Relaxed structures from a DFT study of the gas-phase protolysis Rh(Me-amd)(CO)2 + HI → RhI(CO)2 + HMe-amd; HMe-amd: N,N'-dimethylacetamidine, Me-amd: N,N'-dimethylacetamidinate

They can include metastable forms and fragments. Learned potentials proposed many of the starting structures.

The products' complex (6 C, 10 H, 1 I, 2 N, 2 O and 1 Rh atoms, singlet), relaxed in ωB97X-D3(BJ):
22
pbc="F F F"
Rh 0.811 -1.091 1.728
C 1.341 0.767 -2.353
H 2.426 0.613 -2.41
H 1.137 1.81 -2.638
H 0.863 0.092 -3.082
N 0.923 0.492 -0.989
C -0.363 0.433 -0.573
C -1.424 0.973 -1.491
H -1.795 0.154 -2.128
H -1.033 1.763 -2.142
H -2.274 1.372 -0.925
N -0.63 -0.103 0.574
C -2.008 -0.229 1.034
H -2.489 0.753 1.178
H -2.614 -0.828 0.335
H -2.007 -0.75 2
C 0.942 0.392 2.858
O 1.026 1.316 3.524
C 2.074 -2.097 2.672
O 2.847 -2.715 3.235
I 0.688 -3.066 0.013
H 1.56 -0.052 -0.419

The reactants' complex (6 C, 10 H, 1 I, 2 N, 2 O and 1 Rh atoms, singlet), relaxed in ωB97X-D3(BJ):
22
pbc="F F F"
Rh 0.035 -0.37 -1.604
C 2.4 -0.276 0.59
H 3.167 -0.575 -0.138
H 2.869 0.443 1.284
H 2.106 -1.173 1.166
N 1.287 0.321 -0.118
C 0.237 0.836 0.521
C 0.162 1.05 2.002
H 1.148 1.293 2.419
H -0.191 0.117 2.471
H -0.544 1.851 2.254
N -0.771 1.036 -0.327
C -2.121 1.294 0.13
H -2.547 0.447 0.697
H -2.166 2.195 0.764
H -2.763 1.477 -0.743
C -1.415 -0.68 -2.771
O -2.316 -0.851 -3.446
C 1.168 -1.578 -2.508
O 1.876 -2.309 -3.018
I -1.048 -2.762 0.838
H -0.575 -1.786 -0.463
